Relaxed crystal structures

AgCuHgGeSe4 (I-4), relaxed in HSE06+D3:
{"group": "I-4", "cell": {"a": 5.806, "c": 11.312}, "sites": [["Ag", "2a", 0, 0, 0], ["Cu", "2b", 0, 0, 0.5], ["Hg", "2c", 0, 0.5, 0.25], ["Ge", "2d", 0, 0.5, 0.75], ["Se", "8g", 0.2135, 0.2571, 0.6231]]}

AgCuCdGeS4 (I-4), relaxed in HSE06+D3:
{"group": "I-4", "cell": {"a": 5.634, "c": 10.42}, "sites": [["Cd", "2a", 0, 0, 0], ["Cu", "2b", 0, 0, 0.5], ["Ag", "2c", 0, 0.5, 0.25], ["Ge", "2d", 0, 0.5, 0.75], ["S", "8g", 0.2092, 0.2576, 0.6269]]}

NaCuCdGeS4 (I-4), relaxed in HSE06+D3:
{"group": "I-4", "cell": {"a": 5.933, "c": 9.627}, "sites": [["Cd", "2a", 0, 0, 0], ["Cu", "2b", 0, 0, 0.5], ["Na", "2c", 0, 0.5, 0.25], ["Ge", "2d", 0, 0.5, 0.75], ["S", "8g", 0.2019, 0.2681, 0.6218]]}

NaCuCdGeS4 (I-4), relaxed in HSE06+D3:
{"group": "I-4", "cell": {"a": 5.539, "c": 11.16}, "sites": [["Na", "2a", 0, 0, 0], ["Cu", "2b", 0, 0, 0.5], ["Cd", "2c", 0, 0.5, 0.25], ["Ge", "2d", 0, 0.5, 0.75], ["S", "8g", 0.2018, 0.2524, 0.6305]]}

LiCuMgGeS4 (I-4), relaxed in HSE06+D3:
{"group": "I-4", "cell": {"a": 5.378, "c": 10.556}, "sites": [["Li", "2a", 0, 0, 0], ["Cu", "2b", 0, 0, 0.5], ["Mg", "2c", 0, 0.5, 0.25], ["Ge", "2d", 0, 0.5, 0.75], ["S", "8g", 0.2296, 0.265, 0.6239]]}

LiCuZnGeS4 (I-4), relaxed in HSE06+D3:
{"group": "I-4", "cell": {"a": 5.22, "c": 10.808}, "sites": [["Li", "2a", 0, 0, 0], ["Cu", "2b", 0, 0, 0.5], ["Zn", "2c", 0, 0.5, 0.25], ["Ge", "2d", 0, 0.5, 0.75], ["S", "8g", 0.2378, 0.2576, 0.6269]]}

NaCuMgSnS4 (I-4), relaxed in HSE06+D3:
{"group": "I-4", "cell": {"a": 5.567, "c": 11.463}, "sites": [["Na", "2a", 0, 0, 0], ["Cu", "2b", 0, 0, 0.5], ["Mg", "2c", 0, 0.5, 0.25], ["Sn", "2d", 0, 0.5, 0.75], ["S", "8g", 0.2237, 0.2309, 0.6286]]}

AgCuZnSiS4 (I-4), relaxed in HSEsol:
{"group": "I-4", "cell": {"a": 5.253, "c": 10.987}, "sites": [["Ag", "2a", 0, 0, 0], ["Cu", "2b", 0, 0, 0.5], ["Zn", "2c", 0, 0.5, 0.25], ["Si", "2d", 0, 0.5, 0.75], ["S", "8g", 0.2163, 0.2521, 0.6358]]}

LiCuMgSnS4 (I-4), relaxed in HSE06+D3:
{"group": "I-4", "cell": {"a": 5.444, "c": 11.003}, "sites": [["Li", "2a", 0, 0, 0], ["Mg", "2b", 0, 0, 0.5], ["Cu", "2c", 0, 0.5, 0.25], ["Sn", "2d", 0, 0.5, 0.75], ["S", "8g", 0.2606, 0.2497, 0.6266]]}

LiCuCdSiS4 (I-4), relaxed in HSEsol:
{"group": "I-4", "cell": {"a": 5.322, "c": 10.942}, "sites": [["Li", "2a", 0, 0, 0], ["Cd", "2b", 0, 0, 0.5], ["Cu", "2c", 0, 0.5, 0.25], ["Si", "2d", 0, 0.5, 0.75], ["S", "8g", 0.2451, 0.2782, 0.6401]]}

LiCuCdGeS4 (I-4), relaxed in HSE06+D3:
{"group": "I-4", "cell": {"a": 5.35, "c": 10.994}, "sites": [["Li", "2a", 0, 0, 0], ["Cd", "2b", 0, 0, 0.5], ["Cu", "2c", 0, 0.5, 0.25], ["Ge", "2d", 0, 0.5, 0.75], ["S", "8g", 0.2551, 0.2728, 0.6359]]}
